Relaxed point defects in GaNaMg2Te4 (I-42m)

Each is one defect in a periodic cell, named by the atoms that it adds and removes. Nearby atoms may have rearranged, and its site needn't be the most stable one. Unless it was free, the lattice is the bulk crystal's, which may come from another functional.

One Te vacancy (Ga6Mg12Na6Te23, charge +2), relaxed in r2SCAN+rVV10:
47
Lattice="-10.1399 3.38 -5.8554 -3.38 10.1399 5.8554 3.38 10.1399 -5.8554" pbc="T T T"
Mg -6.71 9.924 -8.896
Mg -7.275 17.464 -8.29
Mg -2.889 13.007 -8.14
Te -8.639 15.285 -7.432
Te -5.036 11.552 -7.345
Te -8.445 8.497 -7.199
Ga -3.441 10.085 -5.857
Ga -9.976 10.205 -5.907
Na -6.764 13.517 -5.855
Ga -3.471 16.873 -5.824
Na -6.902 6.673 -5.149
Te -8.536 18.349 -4.574
Te -1.913 11.769 -4.549
Te 1.923 8.593 -4.357
Te -8.592 11.716 -4.296
Te -4.986 15.387 -4.338
Te -4.845 8.669 -4.212
Mg -0.071 10.214 -3.157
Mg -3.399 13.558 -2.954
Mg -10.081 13.667 -2.957
Mg -3.416 20.233 -2.982
Mg -3.295 6.793 -2.858
Mg -6.706 10.262 -2.887
Mg -6.856 16.885 -2.861
Te -8.219 8.223 -1.657
Te -1.51 1.522 -1.555
Te -5.314 5.302 -1.561
Te -1.357 8.312 -1.568
Te -11.91 11.936 -1.623
Te -1.485 15.049 -1.567
Te -5.27 18.747 -1.49
Te -5.25 12.119 -1.439
Te -8.436 15.183 -1.258
Ga -0.341 19.825 -0.486
Na -3.382 10.095 -0.177
Na -3.334 3.458 -0.081
Ga -0.035 13.448 -0.094
Na -10.006 10.154 -0.044
Na -3.388 16.865 -0.029
Ga -6.756 13.639 0.052
Te -1.534 5.333 1.316
Te -5.272 8.306 1.398
Te -1.56 11.969 1.395
Te -8.25 11.992 1.472
Te -5.204 15.061 1.591
Mg -3.421 6.758 2.766
Mg -3.257 13.557 2.912

One Te vacancy (Ga6Mg12Na6Te23, charge -2), relaxed in r2SCAN+rVV10:
47
Lattice="-10.1399 3.38 -5.8554 -3.38 10.1399 5.8554 3.38 10.1399 -5.8554" pbc="T T T"
Mg -6.812 10.161 -8.811
Mg -3.912 14.087 -8.704
Mg -6.18 16.303 -8.746
Te -8.57 8.477 -7.374
Te -4.862 11.64 -7.423
Te -8.612 15.381 -7.436
Na -6.754 13.495 -6.012
Ga -3.432 10.088 -5.866
Ga -9.712 3.875 -5.757
Ga -10.09 9.951 -5.821
Na 0.048 13.391 -5.726
Na -7.117 6.391 -5.563
Te -4.991 8.505 -4.41
Te 2.031 8.788 -4.361
Te -8.535 11.598 -4.449
Te -4.945 15.357 -4.405
Te -8.62 18.471 -4.443
Te -1.938 11.54 -4.248
Mg -10.146 13.43 -3.042
Mg -6.804 16.92 -2.973
Mg -3.398 6.733 -2.895
Mg 0.041 10 -2.879
Mg -6.746 10.1 -2.9
Mg -3.454 13.507 -2.902
Te -12.017 12.005 -1.656
Te -1.503 15.04 -1.578
Te -8.407 15.1 -1.543
Te -5.243 18.77 -1.537
Te -1.516 8.172 -1.38
Te -8.266 8.292 -1.406
Te -5.32 12.011 -1.401
Te -5.169 5.215 -1.34
Na -10.161 10.279 -0.082
Ga 0.02 13.519 -0.068
Ga -6.903 13.602 0.013
Na -3.178 17.085 -0.048
Ga -6.689 6.817 0.07
Na -3.424 10.09 0.086
Te -5.238 15.182 1.33
Te -1.518 12.021 1.434
Te -1.233 4.934 1.603
Te -8.562 12.312 1.561
Te -5.27 8.281 1.669
Mg -3.185 6.636 2.816
Mg -6.929 10.346 2.826
Mg -3.506 13.531 2.822
Te -4.986 11.698 4.212

One Te vacancy (Ga6Mg12Na6Te23, charge +1, atomic moments summing to 0.5 μB), relaxed in r2SCAN+rVV10:
47
Lattice="-10.1399 3.38 -5.8554 -3.38 10.1399 5.8554 3.38 10.1399 -5.8554" pbc="T T T"
Mg -6.795 9.876 -8.912
Mg -7.371 17.554 -8.182
Mg -2.732 12.837 -7.945
Te -8.751 15.323 -7.471
Te -5.009 11.455 -7.409
Te -8.472 8.466 -7.152
Na -6.753 13.531 -6.107
Ga -3.457 10.011 -5.892
Ga -9.971 10.229 -5.89
Ga -3.461 16.876 -5.878
Na -6.935 6.572 -5.091
Te -1.933 11.772 -4.643
Te -8.554 18.327 -4.591
Te -8.519 11.79 -4.383
Te -5.007 15.356 -4.444
Te -4.852 8.629 -4.213
Te 2.064 8.717 -4.166
Mg -0.104 10.158 -3.206
Mg -3.395 13.584 -2.999
Mg -3.266 6.771 -2.856
Mg -6.705 10.289 -2.923
Mg -10.08 13.613 -2.92
Mg -6.817 16.874 -2.899
Te -5.358 5.29 -1.659
Te -8.231 8.247 -1.685
Te -1.512 15.089 -1.569
Te -1.412 8.34 -1.513
Te -11.836 11.953 -1.518
Te -5.227 12.133 -1.456
Te -5.215 18.736 -1.524
Te -1.516 1.554 -1.445
Te -8.401 15.196 -1.281
Ga -0.772 19.373 -0.841
Na -3.324 3.542 -0.079
Na -3.391 10.145 -0.079
Ga -0.109 13.448 -0.08
Na -9.976 10.155 0.042
Ga -6.721 13.674 0.054
Na -3.225 17.034 0.064
Te -1.543 5.388 1.352
Te -5.278 8.281 1.386
Te -8.202 12.02 1.488
Te -1.565 11.988 1.487
Te -5.125 15.125 1.528
Mg -3.357 6.875 2.861
Mg -6.684 10.162 2.905
Mg -3.338 13.531 2.988

One Te vacancy (Ga6Mg12Na6Te23, charge -1, atomic moments summing to 0.3 μB), relaxed in r2SCAN+rVV10:
47
Lattice="-10.1399 3.38 -5.8554 -3.38 10.1399 5.8554 3.38 10.1399 -5.8554" pbc="T T T"
Mg -6.806 10.144 -8.785
Te -4.908 11.684 -7.357
Te -8.568 15.285 -7.385
Te -8.555 8.483 -7.248
Ga -3.395 10.134 -5.86
Ga -10.046 16.926 -5.923
Ga -10.116 10.012 -5.775
Na -6.752 13.485 -5.758
Na 0.049 13.495 -5.648
Ga -10.097 4.018 -5.457
Na -6.991 6.441 -5.415
Te -8.56 18.516 -4.458
Te -4.922 8.55 -4.399
Te 1.902 8.694 -4.347
Te -8.647 11.634 -4.297
Te -1.885 11.577 -4.261
Te -4.89 15.405 -4.346
Mg -9.942 6.145 -3.288
Mg -6.852 3.472 -2.99
Mg -3.37 6.714 -2.935
Mg -6.769 10.061 -2.934
Mg -10.206 13.538 -2.899
Mg -3.376 13.534 -2.921
Mg -6.787 16.96 -2.943
Mg -0.011 9.991 -2.849
Te -8.277 8.002 -1.716
Te -1.647 1.636 -1.593
Te -1.438 15.06 -1.568
Te -5.305 12.026 -1.528
Te -8.373 15.15 -1.48
Te -5.23 18.808 -1.53
Te -5.148 5.127 -1.45
Te -1.543 8.158 -1.381
Te -12.101 12.305 -1.319
Na -10.173 10.109 -0.46
Na -3.273 16.995 -0.09
Ga -6.704 6.718 -0.049
Na -3.382 10.192 -0.04
Ga -6.84 13.566 -0.048
Te -8.434 12.005 1.328
Te -1.485 12.059 1.417
Te -5.224 15.106 1.352
Te -5.245 8.302 1.464
Te -1.383 5.156 1.714
Mg -6.818 10.243 2.826
Mg -3.434 13.548 2.871
Mg -3.275 6.924 3.01

One Mg vacancy (Ga6Mg11Na6Te24, charge -2), relaxed in r2SCAN+rVV10:
47
Lattice="-10.1399 3.38 -5.8554 -3.38 10.1399 5.8554 3.38 10.1399 -5.8554" pbc="T T T"
Ga -6.68 13.501 -11.566
Mg -6.781 10.07 -8.781
Te -8.721 15.625 -7.64
Te -4.872 11.574 -7.374
Te -8.622 8.612 -7.249
Na -6.749 13.766 -6.398
Ga -3.369 10.075 -5.867
Ga -10.133 10.221 -5.739
Na -6.989 6.737 -5.457
Na 0.296 13.536 -5.346
Te -8.467 11.871 -4.492
Te -4.964 15.41 -4.502
Te -8.657 18.416 -4.461
Te -1.895 11.629 -4.37
Te -4.868 8.599 -4.319
Te 1.816 8.558 -4.336
Te -8.781 4.821 -4.03
Mg -6.713 3.327 -2.964
Mg -3.42 13.592 -3.04
Mg -6.822 16.886 -2.996
Mg -6.773 10.185 -2.944
Mg -0.003 10.163 -2.871
Mg -10.102 13.552 -2.932
Mg -3.414 6.688 -2.839
Te -8.151 8.078 -1.809
Te -1.523 8.262 -1.486
Te -11.987 12.041 -1.482
Te -5.244 12.079 -1.53
Te -1.614 15.12 -1.534
Te -5.233 18.72 -1.548
Te -1.526 1.51 -1.362
Te -8.363 15.149 -1.374
Te -5.1 5.052 -1.326
Na -10.122 9.859 -0.425
Ga -6.713 6.792 -0.119
Na -3.401 10.166 -0.059
Ga -0.071 13.491 -0.118
Ga -6.814 13.518 -0.004
Na -3.465 16.886 0.057
Te -8.339 11.869 1.356
Te -5.231 8.303 1.469
Te -1.555 12.011 1.492
Te -5.272 14.977 1.55
Te -1.244 5.368 1.797
Mg -3.339 6.79 2.874
Mg -6.73 10.171 2.936
Mg -3.383 13.494 3.033

One Mg vacancy (Ga6Mg11Na6Te24, charge -1, atomic moments summing to 0.6 μB), relaxed in r2SCAN+rVV10:
47
Lattice="-10.1399 3.38 -5.8554 -3.38 10.1399 5.8554 3.38 10.1399 -5.8554" pbc="T T T"
Ga -6.74 13.512 -11.567
Mg -6.772 10.066 -8.776
Mg -3.315 13.426 -8.78
Te -8.705 15.689 -7.716
Te -4.876 11.566 -7.358
Te -8.612 8.599 -7.247
Na -6.75 13.765 -6.416
Ga -3.364 10.064 -5.862
Ga -10.088 10.228 -5.758
Na -6.966 6.721 -5.485
Na 0.27 13.556 -5.354
Te -8.46 11.873 -4.488
Te -4.992 15.405 -4.494
Te -8.626 18.428 -4.464
Te -1.897 11.633 -4.375
Te -4.868 8.587 -4.323
Te 1.808 8.556 -4.32
Te -8.757 4.804 -4.039
Mg -6.761 10.181 -2.956
Mg -3.445 13.571 -3.046
Mg -6.825 16.89 -2.961
Mg -3.4 6.692 -2.851
Mg -0.013 10.162 -2.87
Mg -10.101 13.549 -2.921
Te -8.162 8.007 -1.883
Te -1.577 15.071 -1.561
Te -1.521 8.258 -1.47
Te -5.257 12.069 -1.524
Te -5.224 18.712 -1.529
Te -1.538 1.533 -1.361
Te -11.987 12.054 -1.439
Te -8.367 15.139 -1.37
Te -5.133 5.089 -1.338
Na -10.091 9.866 -0.428
Ga -6.749 6.791 -0.079
Na -3.397 10.173 -0.072
Ga -0.031 13.49 -0.079
Ga -6.815 13.518 -0.001
Na -3.439 16.857 0.044
Te -8.34 11.864 1.354
Te -5.254 8.326 1.46
Te -1.534 12 1.483
Te -5.268 14.973 1.547
Te -1.272 5.432 1.803
Mg -3.387 6.844 2.92
Mg -6.747 10.18 2.953
Mg -3.375 13.492 3.014

One Ga vacancy (Ga5Mg12Na6Te24, charge -3), relaxed in r2SCAN+rVV10:
47
Lattice="-10.1399 3.38 -5.8554 -3.38 10.1399 5.8554 3.38 10.1399 -5.8554" pbc="T T T"
Mg -6.902 10.175 -8.777
Te -8.67 8.518 -7.359
Te -4.759 11.536 -7.445
Te -8.741 15.502 -7.44
Na -6.757 13.506 -6.459
Na -6.901 6.539 -5.813
Ga -3.365 10.047 -5.85
Ga -10.105 10.072 -5.834
Na 0.157 13.276 -5.797
Ga -3.369 16.866 -5.811
Te -8.431 11.669 -4.545
Te -5.016 15.264 -4.505
Te -4.946 8.508 -4.393
Te -8.62 18.53 -4.405
Te -8.68 4.781 -4.253
Te -1.895 11.559 -4.284
Te 1.911 8.763 -4.171
Mg -10.117 13.376 -3.053
Mg -6.759 16.939 -3.025
Mg -6.746 3.531 -2.907
Mg -9.954 6.701 -2.905
Mg -3.378 6.75 -2.852
Mg -6.698 10.146 -2.928
Mg -3.401 13.527 -2.945
Mg -0.044 9.974 -2.804
Te -12.047 12.152 -1.66
Te -8.274 15.037 -1.63
Te -1.547 15.118 -1.549
Te -5.187 18.725 -1.52
Te -8.235 8.348 -1.4
Te -5.163 11.964 -1.392
Te -5.114 5.179 -1.311
Te -1.662 8.287 -1.238
Na -10.286 10.307 -0.209
Ga -6.772 13.585 -0.054
Ga -0.03 13.612 -0.018
Na -3.162 17.107 0.092
Na -3.438 10.159 0.546
Te -8.374 12.095 1.376
Te -5.234 15.189 1.366
Te -1.429 5.144 1.523
Te -1.445 12.131 1.571
Te -5.379 8.186 1.675
Mg -3.206 6.804 2.921
Mg -6.815 10.34 2.911
Mg -3.585 13.496 2.908
Te -4.866 11.577 4.262

One Ga vacancy (Ga5Mg12Na6Te24, charge -2, atomic moments summing to 0.5 μB), relaxed in r2SCAN+rVV10:
47
Lattice="-10.1399 3.38 -5.8554 -3.38 10.1399 5.8554 3.38 10.1399 -5.8554" pbc="T T T"
Mg -6.811 10.167 -8.744
Te -8.656 8.559 -7.358
Te -4.765 11.533 -7.364
Te -8.737 15.521 -7.397
Na -6.792 13.494 -6.376
Na -6.969 6.512 -5.783
Ga -3.339 10.016 -5.826
Ga -10.107 10.11 -5.833
Na 0.19 13.274 -5.834
Ga -3.401 16.837 -5.847
Te -8.473 11.679 -4.479
Te -5.023 15.26 -4.497
Te -4.951 8.498 -4.393
Te -8.579 18.554 -4.422
Te -1.871 11.575 -4.304
Te -8.811 4.661 -4.218
Te 2.044 8.85 -4.135
Mg -10.128 13.444 -3.033
Mg -3.399 13.528 -2.952
Mg -6.762 16.922 -3.01
Mg -6.766 3.446 -2.894
Mg -10.031 6.704 -2.905
Mg -3.387 6.742 -2.856
Mg -6.691 10.145 -2.924
Mg -0.015 10.054 -2.81
Te -12.121 12.197 -1.691
Te -8.288 15.049 -1.569
Te -8.251 8.312 -1.458
Te -1.569 15.146 -1.534
Te -5.168 18.692 -1.499
Te -5.151 5.154 -1.361
Te -5.161 11.969 -1.401
Te -1.617 8.3 -1.311
Na -10.28 10.334 -0.267
Ga -6.756 13.573 -0.036
Ga -0.028 13.666 -0.014
Na -3.14 17.128 0.158
Na -3.4 10.163 0.465
Te -8.357 12.063 1.387
Te -5.222 15.159 1.406
Te -1.456 5.179 1.506
Te -1.437 12.153 1.546
Te -5.372 8.194 1.572
Mg -3.279 6.81 2.887
Mg -6.81 10.263 2.887
Mg -3.53 13.494 2.907
Te -4.817 11.513 4.226

One interstitial Te atom (Ga6Mg12Na6Te25, charge -2), loosely relaxed in r2SCAN+rVV10:
49
Lattice="-10.1399 3.38 -5.8554 -3.38 10.1399 5.8554 3.38 10.1399 -5.8554" pbc="T T T"
Mg -7.051 9.997 -9.202
Mg -6.819 16.946 -8.653
Mg -3.432 13.479 -8.596
Te -5.02 11.432 -7.541
Te -8.614 15.366 -7.205
Te -8.434 8.658 -7.136
Na -6.685 13.42 -6.071
Ga -3.564 9.965 -5.92
Ga -9.916 10.284 -5.797
Ga 3.271 10.328 -5.779
Na -6.757 6.678 -5.673
Ga -3.439 16.901 -5.701
Na -6.802 20.296 -5.665
Na 0.078 13.625 -5.64
Te -2.036 11.575 -4.629
Te 1.638 8.887 -4.419
Te -5.012 15.299 -4.31
Te -8.45 18.298 -4.256
Te -8.641 4.919 -4.173
Te -2.028 5.064 -4.213
Te -4.999 8.598 -4.208
Te -8.443 11.793 -4.241
Mg -3.486 13.318 -3.04
Mg -0.122 10.365 -2.924
Te -1.02 14.445 -2.797
Mg -6.773 16.818 -2.759
Mg -3.417 6.857 -2.706
Mg -6.746 10.187 -2.738
Mg -10.155 13.398 -2.742
Mg -3.419 20.391 -2.593
Na -3.156 16.517 -1.908
Te -1.41 1.778 -1.548
Te -1.446 8.374 -1.386
Te -5.279 5.266 -1.325
Te -8.308 8.32 -1.337
Te -12.085 11.991 -1.273
Te -8.321 14.971 -1.33
Te -5.211 18.613 -1.317
Te -5.21 12.019 -1.248
Ga -0.09 13.599 0.091
Na -3.366 10.106 0.227
Ga -6.794 13.562 0.247
Te -1.88 15.442 0.537
Te -1.3 5.429 1.512
Te -5.351 8.335 1.705
Te -1.416 11.839 1.652
Te -8.324 11.98 1.672
Mg -3.109 13.874 2.669
Mg -3.294 6.805 2.918

One interstitial Te atom (Ga6Mg12Na6Te25, charge -1, atomic moments summing to 0.6 μB), relaxed in r2SCAN+rVV10:
49
Lattice="-10.1399 3.38 -5.8554 -3.38 10.1399 5.8554 3.38 10.1399 -5.8554" pbc="T T T"
Mg -7.009 10.048 -9.308
Mg -6.847 16.976 -8.653
Mg -3.452 13.566 -8.634
Te -5.048 11.522 -7.574
Te -8.557 8.747 -7.368
Te -8.71 15.382 -7.248
Na -6.885 6.703 -5.97
Na -6.726 13.492 -6.026
Ga -3.617 10.069 -5.922
Ga -9.999 10.277 -5.884
Ga 3.286 10.276 -5.789
Na 0.029 13.569 -5.705
Ga -3.426 16.966 -5.729
Na -6.735 20.182 -5.461
Ga -9.972 16.645 -5.305
Te 1.579 8.788 -4.537
Te -2.083 11.625 -4.538
Te -5.061 8.55 -4.352
Te -8.48 11.728 -4.311
Te -5.029 15.406 -4.322
Te -8.682 4.968 -4.23
Te -8.399 18.227 -3.971
Mg -0.169 10.261 -2.956
Mg -3.546 13.441 -3.045
Mg -3.439 6.847 -2.818
Mg -6.736 10.154 -2.811
Te -1.122 14.697 -2.744
Mg -3.431 20.421 -2.639
Mg -10.063 13.16 -2.547
Mg -6.659 16.77 -2.531
Na -3.066 16.791 -1.743
Te -1.408 1.731 -1.549
Te -8.332 8.351 -1.365
Te -1.557 8.394 -1.387
Te -5.275 5.298 -1.337
Te -5.201 12.003 -1.306
Te -8.289 14.899 -1.291
Te -5.201 18.74 -1.254
Te -12.067 11.831 -1.132
Na -3.295 10.264 0.232
Ga -6.715 13.544 0.243
Te -1.696 15.075 0.345
Te -1.352 5.377 1.433
Te -5.288 15.259 1.53
Te -5.344 8.454 1.62
Te -8.297 12.057 1.698
Te -1.349 11.691 1.994
Mg -3.204 13.745 2.666
Mg -3.241 6.963 2.758

One interstitial Ga atom (Ga7Mg12Na6Te24, charge +3), loosely relaxed in r2SCAN+rVV10:
49
Lattice="-10.1399 3.38 -5.8554 -3.38 10.1399 5.8554 3.38 10.1399 -5.8554" pbc="T T T"
Mg -3.405 13.539 -8.772
Mg -6.613 10.181 -8.718
Mg -6.819 16.91 -8.623
Te -8.675 8.639 -7.361
Te -4.923 11.773 -7.253
Te -8.555 15.315 -7.155
Ga -3.384 10.184 -5.867
Na -0.125 13.505 -5.852
Ga -10.161 16.857 -5.798
Na -6.833 6.621 -5.645
Ga -10.154 10.072 -5.607
Na -6.674 13.57 -5.589
Na -6.621 20.302 -5.584
Te 1.705 8.433 -4.364
Te -4.941 8.632 -4.439
Te -8.684 18.442 -4.368
Te -8.79 4.816 -4.265
Te -1.852 11.592 -4.305
Te -8.636 11.669 -4.317
Te -4.814 15.514 -4.252
Ga 0.02 6.72 -3.253
Mg -3.31 13.554 -3.006
Mg -6.792 16.988 -2.985
Mg -3.559 6.757 -2.949
Mg -6.776 10.101 -2.93
Mg 0.088 10.263 -2.874
Mg -10.191 13.511 -2.897
Mg 0.011 16.871 -2.92
Te -5.237 12.065 -1.634
Te -5.316 18.921 -1.639
Te -5.302 5.253 -1.475
Te -1.44 8.154 -1.526
Te -1.441 14.95 -1.523
Te -8.346 15.162 -1.54
Te -1.611 1.474 -1.41
Te -8.301 8.327 -1.449
Te -11.921 11.87 -1.407
Na -3.484 16.858 -0.681
Ga -6.894 13.468 -0.301
Na -3.392 10.214 -0.225
Ga -13.385 13.572 -0.197
Ga -6.744 6.84 0.018
Te -5.099 8.325 1.418
Te -1.58 5.127 1.516
Te -1.584 11.914 1.469
Te -8.122 12.181 1.538
Te -5.095 15.17 1.514
Mg -6.687 10.113 2.81
Mg -3.424 13.329 2.946

Te in place of one Na atom (Ga6Mg12Na5Te25, charge +1), relaxed in r2SCAN+rVV10:
48
Lattice="-10.1399 3.38 -5.8554 -3.38 10.1399 5.8554 3.38 10.1399 -5.8554" pbc="T T T"
Mg -6.835 10.186 -8.793
Te -8.59 8.572 -7.339
Te -4.818 11.543 -7.324
Te -8.706 15.451 -7.338
Te -7.296 12.954 -6.29
Na -6.784 6.722 -5.794
Na -6.761 20.27 -5.79
Ga -3.279 10.049 -5.731
Na -0.021 13.48 -5.72
Te 1.868 8.569 -4.537
Te -4.929 15.41 -4.547
Te -8.617 4.871 -4.277
Te -4.892 8.565 -4.344
Te -8.729 11.538 -4.318
Te -8.658 18.438 -4.315
Te -1.861 11.603 -4.227
Mg 0.109 10.032 -2.951
Mg -3.455 13.605 -3.021
Mg -6.72 16.873 -3.002
Mg -3.357 6.717 -2.907
Mg -6.624 10.145 -2.873
Mg -10.152 13.681 -2.912
Mg -6.708 3.466 -2.824
Mg -10.031 6.772 -2.836
Te -1.493 15.042 -1.595
Te -5.249 18.8 -1.565
Te -1.474 8.241 -1.504
Te -8.218 8.363 -1.464
Te -11.896 12.042 -1.494
Te -5.258 12.097 -1.501
Te -8.272 15.108 -1.486
Te -1.497 1.585 -1.431
Te -5.17 5.272 -1.38
Na -3.382 10.159 -0.19
Na -3.414 16.872 -0.155
Ga -0.087 6.6 -0.061
Ga -13.464 13.545 -0.028
Ga -6.806 13.554 0.022
Ga -6.69 6.851 0.067
Ga -0.091 13.613 0.075
Te -1.599 11.992 1.427
Te -5.167 8.398 1.511
Te -8.307 12.04 1.534
Te -5.226 15.07 1.454
Te -1.509 5.204 1.596
Mg -3.348 6.852 2.941
Mg -3.409 13.535 2.903
Mg -6.714 10.222 2.953

Te in place of one Na atom (Ga6Mg12Na5Te25, charge +3), relaxed in r2SCAN+rVV10:
48
Lattice="-10.1399 3.38 -5.8554 -3.38 10.1399 5.8554 3.38 10.1399 -5.8554" pbc="T T T"
Mg -6.841 10.184 -8.882
Te -8.58 8.618 -7.409
Te -4.864 11.647 -7.314
Te -8.63 15.401 -7.332
Na -6.771 6.74 -5.881
Te -6.765 13.493 -5.89
Ga -3.355 10.054 -5.67
Ga -10.206 16.919 -5.7
Te 1.785 8.591 -4.502
Te -8.626 4.88 -4.391
Te -8.613 11.66 -4.383
Te -1.813 11.679 -4.4
Te -4.898 15.334 -4.381
Te -8.619 18.464 -4.379
Te -4.948 8.569 -4.321
Mg -6.71 3.481 -2.962
Mg -10.03 6.764 -2.982
Mg -3.303 6.755 -2.965
Mg -0.039 10.048 -2.985
Mg -10.182 13.611 -2.88
Mg -6.871 16.912 -2.901
Mg -6.67 10.149 -2.85
Mg -3.391 13.321 -2.835
Te -1.349 14.846 -1.669
Te -5.392 18.874 -1.577
Te -1.519 1.576 -1.519
Te -5.13 5.216 -1.462
Te -8.278 8.303 -1.483
Te -11.997 12.017 -1.505
Te -8.268 15.025 -1.491
Te -1.61 8.374 -1.413
Te -5.205 11.914 -1.319
Na -3.311 16.898 -0.414
Ga -0.014 6.75 -0.21
Ga -6.7 6.767 -0.142
Na -10.141 10.159 -0.02
Ga -6.734 13.561 0.033
Na -3.245 3.455 0.116
Na -3.586 9.924 0.368
Te -5.147 15.152 1.357
Te -1.348 5.371 1.548
Te -1.591 11.959 1.472
Te -8.321 12.051 1.454
Te -5.548 8.033 1.825
Mg -3.307 6.766 2.934
Mg -3.413 13.571 2.859
Mg -6.845 10.292 2.977
Ga -3.409 10.159 5.809

Te in place of one Na atom (Ga6Mg12Na5Te25, charge -1), loosely relaxed in r2SCAN+rVV10:
48
Lattice="-10.1399 3.38 -5.8554 -3.38 10.1399 5.8554 3.38 10.1399 -5.8554" pbc="T T T"
Mg -3.394 13.481 -8.789
Mg -6.703 10.286 -8.702
Mg -6.611 16.487 -8.671
Te -8.613 8.71 -7.377
Te -4.992 11.848 -7.145
Te -7.499 14.223 -7.106
Na -6.676 6.842 -6.085
Ga -3.438 10.18 -5.834
Ga -3.355 16.758 -5.789
Ga -10.076 10.143 -5.731
Na 0.015 13.47 -5.66
Te -8.437 4.867 -4.629
Te 1.924 8.463 -4.609
Te -4.9 8.559 -4.351
Te -8.442 11.641 -4.36
Te -4.871 15.189 -4.391
Te -1.799 11.455 -4.266
Te -8.586 18.497 -4.246
Mg -9.961 13.469 -2.958
Mg -6.683 16.778 -3.024
Mg -6.752 10.046 -2.854
Mg -3.351 13.398 -2.899
Mg 0.024 16.767 -2.938
Mg -3.36 6.768 -2.835
Mg 0.349 9.952 -2.806
Te 0.714 12.748 -1.839
Te -11.963 11.981 -1.673
Te -5.374 18.83 -1.614
Te -1.577 1.491 -1.464
Te -5.172 5.144 -1.451
Te -8.253 8.099 -1.469
Te -8.175 15.003 -1.472
Te -1.445 8.284 -1.41
Te -5.192 11.895 -1.387
Te -1.787 15.232 -1.383
Na -10.157 10.063 -0.185
Ga -6.732 13.448 0.049
Na -3.706 17.033 0.05
Na -3.269 10.133 0.136
Ga -0.28 13.842 0.292
Te -8.324 11.91 1.448
Te -5.199 8.201 1.487
Te -1.336 5.138 1.603
Te -5.265 14.991 1.583
Te -1.499 12.039 1.699
Mg -6.746 10.083 2.885
Mg -3.408 13.535 3.072
Ga -3.313 10.088 5.736

Te in place of one Na atom (Ga6Mg12Na5Te25, charge -3), loosely relaxed in r2SCAN+rVV10:
48
Lattice="-10.1399 3.38 -5.8554 -3.38 10.1399 5.8554 3.38 10.1399 -5.8554" pbc="T T T"
Mg -6.789 17.043 -8.681
Mg -6.742 10.409 -8.348
Te -8.711 8.446 -7.418
Te -4.342 11.779 -7.353
Te -8.402 15.565 -6.931
Te -7.672 11.858 -6.146
Ga -3.033 10.153 -5.846
Ga -9.864 10.259 -5.763
Na -0.257 13.4 -5.774
Ga -10.12 17.107 -5.789
Na -6.828 6.844 -5.714
Ga 3.137 10.233 -5.737
Te -4.898 15.284 -4.57
Te -4.814 8.756 -4.461
Te -8.737 4.937 -4.284
Te 1.753 8.608 -4.273
Te -8.668 18.661 -4.216
Te -1.643 11.47 -4.01
Mg -6.811 10.699 -3.664
Te -9.517 11.116 -3.182
Mg -6.594 3.475 -3.147
Mg -3.274 13.573 -3.07
Mg -6.713 16.918 -3.137
Mg -3.328 6.864 -2.996
Mg -10.317 13.71 -2.849
Mg 0.428 10.027 -2.293
Te -5.27 12.118 -1.749
Te -5.101 5.246 -1.609
Te -8.035 8.314 -1.631
Te -1.469 15.144 -1.568
Te -5.073 18.634 -1.566
Te -1.745 1.546 -1.491
Te -8.328 15.212 -1.545
Te -1.496 8.208 -1.384
Te -12.212 12.19 -1.338
Na -10.184 10.08 -0.264
Na -3.455 10.195 -0.312
Ga -6.783 13.569 -0.201
Ga -6.726 6.707 -0.111
Na -3.303 16.833 0.056
Te -8.253 11.963 1.244
Te -1.619 5.035 1.315
Te -1.628 12.052 1.341
Te -5.134 8.258 1.366
Te -5.288 15.032 1.4
Mg -3.191 6.786 2.816
Mg -6.737 10.075 2.753
Mg -3.516 13.435 2.91

Te in place of one Na atom (Ga6Mg12Na5Te25, charge +2, atomic moments summing to 0.6 μB), relaxed in r2SCAN+rVV10:
48
Lattice="-10.1399 3.38 -5.8554 -3.38 10.1399 5.8554 3.38 10.1399 -5.8554" pbc="T T T"
Mg -6.801 10.132 -8.812
Te -8.574 8.552 -7.366
Te -4.816 11.537 -7.288
Te -8.709 15.466 -7.322
Te -7.009 13.245 -6.123
Ga -10.112 3.389 -5.85
Na -6.799 6.701 -5.77
Ga -3.282 9.998 -5.72
Na 0.06 13.564 -5.701
Te -4.938 15.389 -4.483
Te 1.864 8.578 -4.433
Te -8.645 11.633 -4.401
Te -8.643 18.454 -4.392
Te -8.633 4.854 -4.262
Te -4.901 8.546 -4.331
Te -1.835 11.633 -4.334
Mg 0.034 10.077 -2.972
Mg -3.432 13.483 -2.981
Mg -6.833 16.885 -2.968
Mg -6.703 3.43 -2.864
Mg -3.345 6.703 -2.925
Mg -10.066 6.785 -2.903
Mg -6.633 10.144 -2.892
Mg -10.185 13.664 -2.906
Te -1.484 15.008 -1.648
Te -5.28 18.765 -1.577
Te -1.523 8.29 -1.506
Te -8.252 8.35 -1.504
Te -11.936 12.035 -1.484
Te -5.245 12.038 -1.462
Te -8.295 15.07 -1.474
Te -1.52 1.563 -1.413
Te -5.169 5.233 -1.409
Ga -0.03 6.675 -0.165
Na -3.354 16.89 -0.16
Ga -6.715 6.822 -0.055
Na -3.462 10.077 -0.019
Na -10.114 10.159 0.036
Ga -6.778 13.553 0.025
Ga -0.129 13.611 0.076
Te -1.614 11.99 1.436
Te -5.198 15.078 1.434
Te -8.292 12.035 1.518
Te -1.419 5.33 1.568
Te -5.307 8.284 1.581
Mg -3.342 6.846 2.93
Mg -3.434 13.513 2.912
Mg -6.76 10.229 2.981
